Relaxed structures from a DFT study of Cr on Si's site in Si (Fd-3m)

They can include metastable forms and reference structures, such as a clean host or a free molecule. Learned potentials proposed many of the starting structures, and made any amorphous part.

A periodic cell (CrSi215, charge -1, net moment 3 μB), relaxed in HSE06:
216
Lattice="16.3327 0 0 0 0 16.3327 0 -16.3327 0" pbc="T T T"
Si 0.675 -15.66 0.674
Si 6.122 -15.655 0.67
Si 11.571 -15.656 0.673
Si 3.401 -12.935 0.674
Si 8.845 -12.934 0.676
Si 14.291 -12.931 0.678
Si 0.681 -10.212 0.68
Si 6.124 -10.21 0.68
Si 11.566 -10.213 0.679
Si 3.402 -7.486 0.681
Si 8.847 -7.487 0.681
Si 14.288 -7.521 0.716
Si 0.682 -4.769 0.686
Si 6.126 -4.765 0.681
Si 11.565 -4.765 0.687
Si 3.413 -2.046 0.691
Si 8.846 -2.042 0.68
Si 14.29 -2.046 0.678
Si 4.766 -14.292 2.035
Si 10.208 -14.294 2.034
Si 15.653 -14.293 2.037
Si 2.044 -11.572 2.037
Si 7.487 -11.57 2.039
Si 12.931 -11.57 2.04
Si 4.764 -8.847 2.042
Si 10.209 -8.847 2.042
Si 2.045 -6.125 2.047
Si 7.487 -6.125 2.044
Si 12.928 -6.128 2.048
Si 4.772 -3.404 2.049
Si 10.202 -3.404 2.046
Si 15.652 -3.404 2.042
Si 2.043 -0.681 2.039
Si 7.484 -0.681 2.035
Si 12.93 -0.683 2.039
Si 15.656 -8.863 2.058
Si 3.405 -15.652 3.397
Si 8.844 -15.651 3.395
Si 14.29 -15.652 3.399
Si 0.681 -12.93 3.397
Si 6.124 -12.93 3.4
Si 11.566 -12.93 3.396
Si 3.401 -10.207 3.402
Si 8.846 -10.207 3.402
Si 14.288 -10.207 3.402
Si 0.681 -7.485 3.407
Si 6.124 -7.485 3.405
Si 11.566 -7.484 3.408
Si 3.405 -4.763 3.407
Si 8.844 -4.763 3.41
Si 14.29 -4.763 3.405
Si 0.681 -2.041 3.402
Si 6.132 -2.041 3.402
Si 11.567 -2.041 3.402
Si 15.656 -11.551 4.746
Si 2.045 -14.29 4.757
Si 7.487 -14.289 4.761
Si 12.928 -14.286 4.757
Si 4.764 -11.568 4.762
Si 10.209 -11.567 4.762
Si 2.044 -8.843 4.767
Si 7.487 -8.845 4.765
Si 12.93 -8.845 4.765
Si 4.766 -6.122 4.77
Si 10.208 -6.121 4.77
Si 15.653 -6.121 4.767
Si 2.042 -3.401 4.765
Si 7.483 -3.4 4.77
Si 12.93 -3.399 4.766
Si 4.772 -0.678 4.755
Si 10.202 -0.678 4.758
Si 15.652 -0.678 4.762
Si 6.126 -15.65 6.123
Si 11.565 -15.65 6.117
Si 0.682 -15.645 6.118
Si 3.402 -12.928 6.123
Si 8.847 -12.928 6.123
Si 14.288 -12.894 6.088
Si 0.681 -10.202 6.124
Si 6.124 -10.205 6.125
Si 11.566 -10.202 6.125
Si 3.401 -7.479 6.13
Si 8.845 -7.481 6.129
Si 14.291 -7.483 6.126
Si 0.675 -4.755 6.13
Si 6.122 -4.759 6.134
Si 11.571 -4.759 6.132
Si 3.413 -2.036 6.114
Si 8.846 -2.04 6.125
Si 14.29 -2.036 6.126
Si 15.652 -14.234 7.429
Si 4.764 -14.289 7.484
Si 10.207 -14.289 7.484
Si 2.045 -11.563 7.485
Si 7.487 -11.566 7.484
Si 12.928 -11.562 7.481
Si 4.766 -8.84 7.487
Si 10.208 -8.839 7.489
Si 15.653 -8.843 7.488
Si 2.036 -6.119 7.491
Si 7.49 -6.117 7.493
Si 12.938 -6.119 7.491
Si 4.755 -3.4 7.493
Si 10.212 -3.389 7.488
Si 15.649 -3.393 7.495
Si 2.053 -0.681 7.47
Si 7.485 -0.679 7.486
Si 12.927 -0.669 7.479
Si 8.849 -15.654 8.849
Si 3.4 -15.649 8.844
Si 14.285 -15.565 8.76
Si 0.682 -12.923 8.84
Si 6.126 -12.928 8.845
Si 11.565 -12.922 8.845
Si 3.405 -10.202 8.846
Si 8.844 -10.2 8.846
Si 14.29 -10.205 8.847
Si 0.673 -2.006 8.834
Si 6.123 -2.04 8.849
Si 0.675 -7.479 8.855
Si 6.122 -7.475 8.85
Si 11.571 -7.478 8.851
Si 8.857 -4.757 8.852
Si 3.38 -4.749 8.861
Si 14.282 -4.748 8.862
Si 11.584 -2.043 8.853
Si 15.645 -0.545 10.073
Si 2.053 -14.275 10.208
Si 7.485 -14.292 10.206
Si 12.927 -14.284 10.197
Si 4.772 -11.56 10.206
Si 10.202 -11.563 10.205
Si 15.652 -11.567 10.206
Si 2.043 -8.844 10.209
Si 7.483 -8.84 10.209
Si 12.93 -8.844 10.21
Si 4.755 -6.117 10.21
Si 10.212 -6.122 10.221
Si 15.649 -6.115 10.216
Si 2.004 -3.389 10.221
Si 7.489 -3.399 10.21
Si 12.939 -3.378 10.232
Si 4.757 -0.681 10.208
Si 10.218 -0.678 10.205
Si 0.674 -15.639 11.534
Si 6.123 -15.655 11.568
Si 11.584 -15.658 11.571
Si 3.413 -12.919 11.564
Si 8.846 -12.93 11.567
Si 14.29 -12.931 11.564
Si 0.681 -10.207 11.569
Si 6.132 -10.207 11.569
Si 11.567 -10.207 11.569
Si 3.413 -7.496 11.574
Si 8.846 -7.485 11.57
Si 14.29 -7.484 11.573
Si 0.673 -4.775 11.603
Si 6.123 -4.76 11.569
Si 11.584 -4.757 11.566
Si 3.389 -2.041 11.569
Si 8.857 -2.041 11.568
Cr 14.484 -2.041 11.568
Si 4.755 -14.298 12.927
Si 10.213 -14.293 12.916
Si 15.65 -14.299 12.921
Si 2.043 -11.57 12.928
Si 7.484 -11.575 12.928
Si 12.93 -11.571 12.927
Si 4.772 -8.854 12.931
Si 10.202 -8.851 12.932
Si 15.652 -8.848 12.931
Si 2.053 -6.139 12.929
Si 7.485 -6.123 12.931
Si 12.927 -6.13 12.94
Si 4.757 -3.401 12.929
Si 10.218 -3.404 12.932
Si 2.004 -0.693 12.916
Si 7.489 -0.683 12.927
Si 12.94 -0.704 12.905
Si 15.645 -3.537 13.064
Si 3.38 -15.666 14.276
Si 8.857 -15.657 14.285
Si 14.282 -15.667 14.275
Si 0.675 -12.935 14.283
Si 6.122 -12.939 14.287
Si 11.571 -12.937 14.286
Si 3.405 -10.213 14.291
Si 8.844 -10.215 14.291
Si 14.29 -10.21 14.29
Si 0.682 -7.491 14.297
Si 6.126 -7.487 14.292
Si 11.565 -7.493 14.292
Si 3.4 -4.766 14.293
Si 8.849 -4.761 14.288
Si 0.673 -2.076 14.303
Si 6.123 -2.042 14.288
Si 11.584 -2.039 14.284
Si 14.285 -4.849 14.377
Si 2.036 -14.296 15.646
Si 7.49 -14.298 15.644
Si 12.938 -14.296 15.646
Si 4.766 -11.575 15.65
Si 10.208 -11.576 15.648
Si 15.653 -11.572 15.649
Si 4.755 -0.682 15.644
Si 10.213 -0.693 15.649
Si 15.649 -0.688 15.643
Si 2.045 -8.852 15.652
Si 12.928 -8.853 15.656
Si 7.487 -8.849 15.653
Si 15.652 -6.181 15.708
Si 4.764 -6.125 15.653
Si 10.207 -6.125 15.653
Si 2.052 -3.401 15.667
Si 7.485 -3.403 15.651
Si 12.927 -3.413 15.658

A periodic cell (CrSi215, net moment 2 μB), relaxed in HSE06:
216
Lattice="16.3327 0 0 0 0 16.3327 0 -16.3327 0" pbc="T T T"
Si 0.681 -15.652 0.681
Si 6.128 -15.651 0.684
Si 11.568 -15.651 0.682
Si 3.403 -12.93 0.68
Si 8.847 -12.929 0.68
Si 14.291 -12.929 0.682
Si 0.682 -10.205 0.684
Si 6.125 -10.208 0.68
Si 11.568 -10.208 0.68
Si 3.403 -7.486 0.68
Si 8.847 -7.486 0.68
Si 14.29 -7.489 0.683
Si 0.681 -4.765 0.682
Si 6.125 -4.764 0.68
Si 11.569 -4.764 0.68
Si 3.404 -2.042 0.682
Si 8.844 -2.043 0.683
Si 14.291 -2.042 0.681
Si 4.764 -14.29 2.041
Si 10.208 -14.29 2.042
Si 15.652 -14.29 2.041
Si 2.042 -11.569 2.041
Si 7.486 -11.569 2.041
Si 12.929 -11.569 2.042
Si 4.764 -8.847 2.041
Si 10.208 -8.847 2.042
Si 15.652 -8.847 2.041
Si 2.042 -6.125 2.042
Si 7.486 -6.125 2.042
Si 12.929 -6.125 2.041
Si 4.764 -3.403 2.042
Si 10.208 -3.403 2.041
Si 15.652 -3.403 2.041
Si 2.042 -0.68 2.041
Si 7.486 -0.68 2.041
Si 12.929 -0.681 2.041
Si 3.404 -15.652 3.401
Si 8.844 -15.651 3.399
Si 14.291 -15.652 3.402
Si 0.681 -12.929 3.401
Si 6.125 -12.929 3.403
Si 11.569 -12.93 3.403
Si 3.403 -10.208 3.403
Si 8.847 -10.208 3.403
Si 14.29 -10.205 3.399
Si 0.682 -7.489 3.399
Si 6.125 -7.486 3.403
Si 11.568 -7.486 3.403
Si 3.403 -4.764 3.403
Si 8.847 -4.764 3.403
Si 14.291 -4.765 3.401
Si 0.681 -2.042 3.402
Si 6.128 -2.043 3.399
Si 11.568 -2.042 3.401
Si 2.042 -14.291 4.762
Si 7.486 -14.29 4.763
Si 12.931 -14.291 4.763
Si 4.763 -11.569 4.764
Si 10.208 -11.569 4.764
Si 15.654 -11.562 4.756
Si 2.042 -8.847 4.763
Si 7.486 -8.847 4.763
Si 12.929 -8.847 4.763
Si 4.764 -6.124 4.764
Si 10.208 -6.124 4.764
Si 15.651 -6.132 4.756
Si 2.041 -3.402 4.763
Si 7.486 -3.403 4.763
Si 12.93 -3.403 4.762
Si 4.771 -0.679 4.756
Si 10.201 -0.682 4.756
Si 15.652 -0.68 4.762
Si 0.68 -15.652 6.122
Si 6.126 -15.652 6.124
Si 11.558 -15.653 6.114
Si 3.402 -12.93 6.125
Si 8.847 -12.93 6.124
Si 14.292 -12.919 6.114
Si 0.681 -10.207 6.124
Si 6.125 -10.208 6.124
Si 11.569 -10.208 6.124
Si 3.403 -7.485 6.124
Si 8.847 -7.486 6.124
Si 14.291 -7.487 6.124
Si 0.68 -4.774 6.114
Si 6.125 -4.764 6.124
Si 11.57 -4.763 6.125
Si 3.414 -2.041 6.114
Si 8.846 -2.042 6.124
Si 14.291 -2.041 6.122
Si 4.765 -14.291 7.485
Si 10.208 -14.292 7.486
Si 15.656 -14.277 7.472
Si 2.042 -11.568 7.485
Si 7.486 -11.569 7.485
Si 12.931 -11.569 7.486
Si 4.764 -8.847 7.485
Si 10.208 -8.847 7.485
Si 15.652 -8.847 7.485
Si 2.041 -6.125 7.486
Si 7.486 -6.125 7.485
Si 12.93 -6.126 7.485
Si 4.764 -3.402 7.486
Si 10.207 -3.403 7.485
Si 15.648 -3.417 7.472
Si 2.055 -0.677 7.472
Si 7.486 -0.68 7.485
Si 12.916 -0.684 7.472
Si 3.405 -15.652 8.847
Si 8.846 -15.652 8.847
Si 14.24 -15.602 8.796
Si 0.68 -12.927 8.847
Si 6.126 -12.929 8.846
Si 11.558 -12.919 8.847
Si 3.404 -10.207 8.846
Si 8.844 -10.205 8.846
Si 14.291 -10.207 8.847
Si 0.681 -7.487 8.847
Si 6.128 -7.489 8.845
Si 11.568 -7.487 8.846
Si 3.414 -4.774 8.847
Si 8.846 -4.765 8.846
Si 14.291 -4.766 8.847
Si 0.731 -2.092 8.796
Si 6.126 -2.042 8.847
Si 11.566 -2.042 8.847
Si 2.055 -14.277 10.204
Si 7.486 -14.29 10.208
Si 12.916 -14.277 10.212
Si 4.771 -11.562 10.206
Si 10.201 -11.562 10.209
Si 15.652 -11.567 10.208
Si 2.042 -8.847 10.208
Si 7.486 -8.847 10.208
Si 12.929 -8.847 10.208
Si 4.771 -6.132 10.209
Si 10.201 -6.132 10.206
Si 15.652 -6.126 10.208
Si 2.055 -3.416 10.212
Si 7.486 -3.403 10.208
Si 12.916 -3.416 10.204
Si 4.765 -0.68 10.208
Si 10.206 -0.68 10.208
Cr 15.652 -0.68 10.208
Si 6.126 -15.652 11.569
Si 11.566 -15.652 11.569
Si 0.731 -15.602 11.619
Si 3.414 -12.919 11.568
Si 8.846 -12.929 11.569
Si 14.291 -12.927 11.569
Si 0.681 -10.207 11.569
Si 6.128 -10.205 11.57
Si 11.568 -10.207 11.569
Si 3.404 -7.487 11.569
Si 8.844 -7.489 11.57
Si 14.291 -7.487 11.569
Si 0.68 -4.766 11.569
Si 6.126 -4.765 11.569
Si 11.558 -4.774 11.568
Si 14.241 -2.091 11.619
Si 3.406 -2.041 11.569
Si 8.846 -2.042 11.569
Si 4.764 -14.291 12.93
Si 10.207 -14.291 12.93
Si 15.648 -14.277 12.944
Si 2.041 -11.569 12.93
Si 7.486 -11.569 12.931
Si 12.93 -11.568 12.93
Si 4.764 -8.847 12.931
Si 10.208 -8.847 12.931
Si 15.652 -8.847 12.931
Si 2.042 -6.126 12.93
Si 7.486 -6.125 12.931
Si 12.93 -6.125 12.93
Si 4.765 -3.403 12.93
Si 10.208 -3.402 12.93
Si 15.656 -3.416 12.944
Si 2.055 -0.684 12.944
Si 7.486 -0.68 12.931
Si 12.916 -0.677 12.944
Si 3.414 -15.653 14.302
Si 8.846 -15.651 14.292
Si 14.291 -15.652 14.294
Si 0.68 -12.919 14.302
Si 6.124 -12.93 14.291
Si 11.57 -12.931 14.291
Si 3.403 -10.208 14.291
Si 8.847 -10.208 14.292
Si 14.291 -10.207 14.292
Si 0.681 -7.487 14.292
Si 6.125 -7.486 14.292
Si 11.569 -7.486 14.291
Si 3.402 -4.763 14.291
Si 8.847 -4.764 14.291
Si 14.292 -4.774 14.302
Si 0.68 -2.042 14.294
Si 6.126 -2.042 14.292
Si 11.558 -2.041 14.302
Si 2.041 -14.292 15.652
Si 7.486 -14.29 15.652
Si 12.93 -14.291 15.653
Si 4.764 -11.569 15.652
Si 10.208 -11.569 15.652
Si 15.651 -11.562 15.659
Si 2.042 -8.847 15.652
Si 7.486 -8.847 15.652
Si 12.929 -8.847 15.652
Si 4.763 -6.124 15.652
Si 10.208 -6.125 15.652
Si 15.654 -6.132 15.659
Si 2.042 -3.403 15.653
Si 7.486 -3.403 15.652
Si 12.93 -3.402 15.652
Si 4.771 -0.682 15.659
Si 10.201 -0.679 15.659
Si 15.652 -0.68 15.654

A periodic cell (CrSi215, net moment 2 μB), relaxed in HSE06:
216
Lattice="16.3327 0 0 0 0 16.3327 0 -16.3327 0" pbc="T T T"
Si 0.682 -15.652 0.682
Si 6.126 -15.652 0.681
Si 11.57 -15.653 0.68
Si 3.403 -12.931 0.68
Si 8.848 -12.93 0.68
Si 14.294 -12.923 0.688
Si 0.682 -10.208 0.681
Si 6.126 -10.208 0.68
Si 11.569 -10.208 0.681
Si 3.404 -7.486 0.68
Si 8.848 -7.486 0.68
Si 14.291 -7.493 0.688
Si 0.681 -4.763 0.681
Si 6.126 -4.765 0.681
Si 11.57 -4.764 0.682
Si 3.411 -2.04 0.688
Si 8.841 -2.043 0.687
Si 14.292 -2.042 0.682
Si 4.765 -14.291 2.041
Si 10.209 -14.291 2.041
Si 15.654 -14.29 2.043
Si 2.043 -11.569 2.041
Si 7.487 -11.569 2.041
Si 12.93 -11.566 2.045
Si 15.654 -8.85 2.045
Si 4.765 -8.847 2.041
Si 10.208 -8.847 2.041
Si 2.043 -6.125 2.041
Si 7.487 -6.125 2.041
Si 12.931 -6.126 2.043
Si 4.768 -3.404 2.045
Si 10.208 -3.403 2.043
Si 15.653 -3.403 2.042
Si 2.044 -0.68 2.042
Si 7.484 -0.679 2.044
Si 12.931 -0.68 2.042
Si 3.404 -15.652 3.403
Si 8.847 -15.651 3.402
Si 14.292 -15.652 3.402
Si 0.682 -12.93 3.403
Si 6.126 -12.93 3.402
Si 11.569 -12.93 3.402
Si 3.404 -10.208 3.402
Si 8.848 -10.208 3.402
Si 14.292 -10.208 3.402
Si 0.682 -7.486 3.402
Si 6.126 -7.486 3.402
Si 11.569 -7.486 3.403
Si 3.404 -4.765 3.402
Si 8.847 -4.765 3.403
Si 14.292 -4.764 3.402
Si 0.682 -2.042 3.402
Si 6.126 -2.042 3.402
Si 11.569 -2.042 3.402
Si 2.043 -14.291 4.764
Si 7.487 -14.291 4.764
Si 12.931 -14.29 4.762
Si 4.765 -11.569 4.764
Si 10.208 -11.569 4.764
Si 15.654 -11.566 4.76
Si 12.93 -8.85 4.76
Si 2.043 -8.847 4.764
Si 7.487 -8.847 4.764
Si 4.764 -6.125 4.764
Si 10.209 -6.125 4.764
Si 15.654 -6.126 4.762
Si 2.044 -3.403 4.762
Si 7.484 -3.404 4.76
Si 12.931 -3.403 4.763
Si 4.768 -0.679 4.76
Si 10.208 -0.68 4.762
Si 15.653 -0.68 4.763
Si 0.681 -15.653 6.124
Si 6.126 -15.651 6.124
Si 11.57 -15.652 6.123
Si 3.404 -12.93 6.125
Si 8.848 -12.93 6.125
Si 14.291 -12.923 6.117
Si 0.682 -10.208 6.124
Si 6.126 -10.208 6.124
Si 11.569 -10.208 6.124
Si 3.403 -7.485 6.125
Si 8.848 -7.486 6.125
Si 14.294 -7.493 6.117
Si 0.682 -4.764 6.123
Si 6.126 -4.765 6.124
Si 11.57 -4.763 6.124
Si 3.411 -2.043 6.117
Si 8.841 -2.04 6.117
Si 14.292 -2.042 6.123
Si 4.764 -14.291 7.485
Si 10.209 -14.292 7.486
Si 15.653 -14.28 7.475
Si 2.043 -11.569 7.485
Si 7.487 -11.569 7.485
Si 12.931 -11.568 7.485
Si 4.765 -8.847 7.485
Si 10.209 -8.847 7.485
Si 15.654 -8.848 7.485
Si 2.042 -6.124 7.486
Si 7.487 -6.125 7.485
Si 12.932 -6.136 7.475
Si 4.766 -3.403 7.485
Si 10.198 -3.402 7.475
Si 15.653 -3.403 7.483
Si 2.053 -0.681 7.475
Si 7.486 -0.68 7.485
Si 12.931 -0.681 7.483
Si 3.404 -15.653 8.847
Si 8.847 -15.652 8.846
Si 14.288 -15.638 8.833
Si 0.681 -12.93 8.847
Si 6.126 -12.93 8.846
Si 11.57 -12.929 8.846
Si 3.404 -10.208 8.846
Si 8.847 -10.208 8.846
Si 14.292 -10.208 8.846
Si 0.682 -7.487 8.846
Si 6.126 -7.486 8.846
Si 11.57 -7.486 8.847
Si 3.405 -4.764 8.847
Si 8.848 -4.763 8.847
Si 14.296 -4.778 8.833
Si 0.695 -2.045 8.833
Si 6.126 -2.042 8.846
Si 11.556 -2.038 8.833
Si 2.053 -14.28 10.208
Si 7.486 -14.29 10.207
Si 12.931 -14.288 10.208
Si 4.768 -11.566 10.207
Si 10.208 -11.568 10.207
Si 15.653 -11.568 10.208
Si 7.484 -8.85 10.207
Si 2.044 -8.848 10.207
Si 12.931 -8.848 10.208
Si 4.766 -6.126 10.207
Si 10.198 -6.136 10.208
Si 15.653 -6.128 10.208
Si 12.881 -3.453 10.158
Si 2.045 -3.403 10.208
Si 7.486 -3.403 10.208
Si 4.765 -0.68 10.208
Si 10.206 -0.681 10.208
Si 15.703 -0.63 10.157
Si 6.126 -15.652 11.569
Si 0.695 -15.638 11.573
Si 11.556 -15.638 11.565
Si 3.411 -12.923 11.57
Si 8.841 -12.923 11.567
Si 14.292 -12.929 11.569
Si 0.682 -10.208 11.569
Si 6.126 -10.208 11.569
Si 11.569 -10.208 11.569
Si 3.411 -7.493 11.567
Si 8.841 -7.493 11.57
Si 14.292 -7.488 11.569
Si 0.695 -4.778 11.565
Si 6.126 -4.764 11.569
Si 11.556 -4.778 11.573
Si 3.405 -2.042 11.569
Si 8.846 -2.042 11.569
Cr 14.293 -2.042 11.569
Si 4.766 -14.29 12.93
Si 10.198 -14.281 12.929
Si 15.653 -14.288 12.93
Si 2.044 -11.568 12.93
Si 7.484 -11.566 12.931
Si 12.931 -11.568 12.93
Si 4.768 -8.85 12.931
Si 10.208 -8.848 12.93
Si 15.653 -8.848 12.93
Si 2.053 -6.136 12.929
Si 7.486 -6.126 12.93
Si 12.931 -6.128 12.93
Si 4.765 -3.403 12.93
Si 10.206 -3.403 12.93
Si 2.045 -0.681 12.93
Si 7.486 -0.681 12.93
Si 15.704 -3.453 12.981
Si 12.881 -0.631 12.98
Si 3.405 -15.652 14.291
Si 8.848 -15.653 14.291
Si 14.296 -15.639 14.305
Si 0.682 -12.929 14.291
Si 6.126 -12.93 14.292
Si 11.57 -12.93 14.291
Si 3.404 -10.208 14.292
Si 8.847 -10.208 14.292
Si 14.292 -10.208 14.292
Si 0.681 -7.486 14.29
Si 6.126 -7.486 14.292
Si 11.57 -7.487 14.291
Si 3.404 -4.763 14.291
Si 8.847 -4.764 14.291
Si 14.288 -4.778 14.305
Si 0.695 -2.038 14.305
Si 6.126 -2.042 14.292
Si 11.556 -2.045 14.305
Si 2.042 -14.292 15.651
Si 7.487 -14.291 15.652
Si 12.932 -14.28 15.663
Si 4.765 -11.569 15.653
Si 10.209 -11.569 15.652
Si 15.654 -11.568 15.653
Si 2.043 -8.847 15.652
Si 7.487 -8.847 15.653
Si 12.931 -8.848 15.653
Si 4.764 -6.125 15.652
Si 10.209 -6.124 15.651
Si 15.653 -6.136 15.663
Si 2.053 -3.402 15.663
Si 7.486 -3.403 15.653
Si 12.931 -3.403 15.655
Si 4.766 -0.68 15.653
Si 10.198 -0.681 15.663
Si 15.653 -0.681 15.655
